Relaxed surfaces of CuN16Zr8Sc7 (P-3m1)

Miller indices refer to the conventional cell with roughly a = 3.2 Å, c = 42.4 Å. A slab's termination, or an adsorbate's site, needn't be the most stable one. Unless it was free, the lattice is the bulk crystal's, which may come from another functional.

A (0001) slab with N16Sc7Zr8 beyond the crystal's formula (1 Cu, 32 N, 14 Sc and 16 Zr atoms), relaxed in r2SCAN:
63
Lattice="3.2266 0 0 -1.6133 2.7943 0 0 0 96.231" pbc="T T F"
N 0 0 7.523
Zr 0 1.863 8.291
N 1.613 0.931 9.973
Zr 0 0 11.177
N 0 1.863 12.482
Sc 1.613 0.931 13.825
N 0 0 15.116
Zr 0 1.863 16.424
N 1.613 0.931 17.738
Sc 0 0 19.046
N 0 1.863 20.354
Zr 1.613 0.931 21.665
N 0 0 22.963
Sc 0 1.863 24.312
N 1.613 0.931 25.562
Sc 0 0 26.866
N 0 1.863 28.159
Sc 1.613 0.931 29.417
N 0 0 30.763
Zr 0 1.863 32.058
N 1.613 0.931 33.371
Sc 0 0 34.683
N 0 1.863 35.991
Zr 1.613 0.931 37.3
N 0 0 38.61
Sc 0 1.863 39.925
N 1.613 0.931 41.23
Zr 0 0 42.53
N 0 1.863 43.866
Zr 1.613 0.931 45.329
N 0 0 46.275
Cu 0 0 48.115
N 0 0 49.956
Zr 0 1.863 50.902
N 1.613 0.931 52.365
Zr 0 0 53.701
N 0 1.863 55.001
Sc 1.613 0.931 56.306
N 0 0 57.621
Zr 0 1.863 58.931
N 1.613 0.931 60.24
Sc 0 0 61.548
N 0 1.863 62.86
Zr 1.613 0.931 64.173
N 0 0 65.468
Sc 0 1.863 66.814
N 1.613 0.931 68.072
Sc 0 0 69.365
N 0 1.863 70.669
Sc 1.613 0.931 71.919
N 0 0 73.268
Zr 0 1.863 74.566
N 1.613 0.931 75.877
Sc 0 0 77.185
N 0 1.863 78.493
Zr 1.613 0.931 79.807
N 0 0 81.115
Sc 0 1.863 82.406
N 1.613 0.931 83.749
Zr 0 0 85.054
N 0 1.863 86.258
Zr 1.613 0.931 87.94
N 0 0 88.708

A (0001) slab (2 Cu, 32 N, 14 Sc and 16 Zr atoms), relaxed in r2SCAN:
64
Lattice="3.2266 0 0 0 5.5887 0 0 0 57.4548" pbc="T T F"
Cu 0 0.124 7.504
N 0 5.567 9.319
N 1.613 2.788 9.385
Zr 0 1.873 10.227
Zr 1.613 4.616 10.256
N 1.613 0.918 11.785
N 0 3.724 11.768
Zr 1.613 2.792 13.073
Zr 0 5.587 13.071
N 0 1.857 14.366
N 1.613 4.656 14.364
Sc 1.613 0.926 15.681
Sc 0 3.719 15.684
N 1.613 2.792 16.992
N 0 5.585 16.992
Zr 0 1.86 18.297
Zr 1.613 4.655 18.296
N 1.613 0.929 19.605
N 0 3.723 19.605
Sc 1.613 2.793 20.915
Sc 0 5.587 20.914
N 0 1.862 22.222
N 1.613 4.656 22.223
Zr 1.613 0.931 23.533
Zr 0 3.725 23.533
N 1.613 2.794 24.829
N 0 5.588 24.829
Sc 0 1.862 26.176
Sc 1.613 4.657 26.176
N 1.613 0.931 27.43
N 0 3.725 27.43
Sc 0 0 28.727
Sc 1.613 2.794 28.727
N 0 1.863 30.025
N 1.613 4.658 30.025
Sc 1.613 0.932 31.279
Sc 0 3.726 31.279
N 0 0 32.625
N 1.613 2.795 32.625
Zr 0 1.863 33.922
Zr 1.613 4.658 33.922
N 1.613 0.933 35.233
N 0 3.727 35.232
Sc 0 0.001 36.539
Sc 1.613 2.796 36.54
N 0 1.866 37.85
N 1.613 4.66 37.85
Zr 1.613 0.934 39.158
Zr 0 3.728 39.158
N 0 0.002 40.463
N 1.613 2.798 40.463
Sc 0 1.868 41.774
Sc 1.613 4.664 41.77
N 1.613 0.938 43.088
N 0 3.727 43.091
Zr 0 0.002 44.382
Zr 1.613 2.796 44.384
N 0 1.876 45.669
N 1.613 4.659 45.687
Zr 1.613 0.922 47.228
Zr 0 3.767 47.199
N 0 0.007 48.07
N 1.613 2.816 48.136
Cu 1.613 2.671 49.951
